Relaxed structures: Sr2AlO3H

Hydrostatic pressure was applied to Sr2AlO3H. The atoms and the lattice relaxed at each pressure.

Sr2AlO3H (I4mm), at 3 GPa, relaxed in r2SCAN (our DFT code):
{"group": "I4mm", "cell": {"a": 3.728, "c": 12.664}, "sites": [["Al", "2a", 0, 0, 0.3776], ["H", "2a", 0, 0, 0.1949], ["O", "2a", 0, 0, 0.5241], ["O", "4b", 0, 0.5, 0.3568], ["Sr", "2a", 0, 0, 0.0004], ["Sr", "2a", 0, 0, 0.7243]]}

Sr2AlO3H (I4mm), at 3 GPa, relaxed in PBEsol (VASP):
{"group": "I4mm", "cell": {"a": 3.725, "c": 12.546}, "sites": [["Al", "2a", 0, 0, 0.3762], ["H", "2a", 0, 0, 0.1969], ["O", "2a", 0, 0, 0.525], ["O", "4b", 0, 0.5, 0.3564], ["Sr", "2a", 0, 0, 0.0004], ["Sr", "2a", 0, 0, 0.7237]]}

Sr2AlO3H (I4mm), at 3 GPa, relaxed in r2SCAN+rVV10 (our DFT code):
{"group": "I4mm", "cell": {"a": 3.72, "c": 12.611}, "sites": [["Al", "2a", 0, 0, 0.3772], ["H", "2a", 0, 0, 0.1952], ["O", "2a", 0, 0, 0.5244], ["O", "4b", 0, 0.5, 0.3568], ["Sr", "2a", 0, 0, 0.0005], ["Sr", "2a", 0, 0, 0.7239]]}

Sr2AlO3H (I4mm), at 6 GPa, relaxed in r2SCAN (our DFT code):
{"group": "I4mm", "cell": {"a": 3.704, "c": 12.524}, "sites": [["Al", "2a", 0, 0, 0.3766], ["H", "2a", 0, 0, 0.196], ["O", "2a", 0, 0, 0.5248], ["O", "4b", 0, 0.5, 0.3566], ["Sr", "2a", 0, 0, 0.0009], ["Sr", "2a", 0, 0, 0.7235]]}

Sr2AlO3H (I4mm), at 6 GPa, relaxed in PBEsol (VASP):
{"group": "I4mm", "cell": {"a": 3.7, "c": 12.418}, "sites": [["Al", "2a", 0, 0, 0.3754], ["H", "2a", 0, 0, 0.1976], ["O", "2a", 0, 0, 0.5255], ["O", "4b", 0, 0.5, 0.3562], ["Sr", "2a", 0, 0, 0.001], ["Sr", "2a", 0, 0, 0.7231]]}

Sr2AlO3H (I4mm), at 6 GPa, relaxed in r2SCAN+rVV10 (our DFT code):
{"group": "I4mm", "cell": {"a": 3.696, "c": 12.479}, "sites": [["Al", "2a", 0, 0, 0.3763], ["H", "2a", 0, 0, 0.1962], ["O", "2a", 0, 0, 0.525], ["O", "4b", 0, 0.5, 0.3565], ["Sr", "2a", 0, 0, 0.0011], ["Sr", "2a", 0, 0, 0.7232]]}

Sr2AlO3H (I4mm), at 12 GPa, relaxed in r2SCAN (our DFT code):
{"group": "I4mm", "cell": {"a": 3.661, "c": 12.301}, "sites": [["Al", "2a", 0, 0, 0.375], ["H", "2a", 0, 0, 0.1975], ["O", "2a", 0, 0, 0.5256], ["O", "4b", 0, 0.5, 0.3562], ["Sr", "2a", 0, 0, 0.002], ["Sr", "2a", 0, 0, 0.7224]]}

Sr2AlO3H (I4mm), at 12 GPa, relaxed in PBEsol (VASP):
{"group": "I4mm", "cell": {"a": 3.656, "c": 12.21}, "sites": [["Al", "2a", 0, 0, 0.374], ["H", "2a", 0, 0, 0.1987], ["O", "2a", 0, 0, 0.5262], ["O", "4b", 0, 0.5, 0.3559], ["Sr", "2a", 0, 0, 0.0021], ["Sr", "2a", 0, 0, 0.7222]]}

Sr2AlO3H (I4mm), at 12 GPa, relaxed in r2SCAN+rVV10 (our DFT code):
{"group": "I4mm", "cell": {"a": 3.653, "c": 12.265}, "sites": [["Al", "2a", 0, 0, 0.3748], ["H", "2a", 0, 0, 0.1976], ["O", "2a", 0, 0, 0.5258], ["O", "4b", 0, 0.5, 0.3562], ["Sr", "2a", 0, 0, 0.0021], ["Sr", "2a", 0, 0, 0.7223]]}
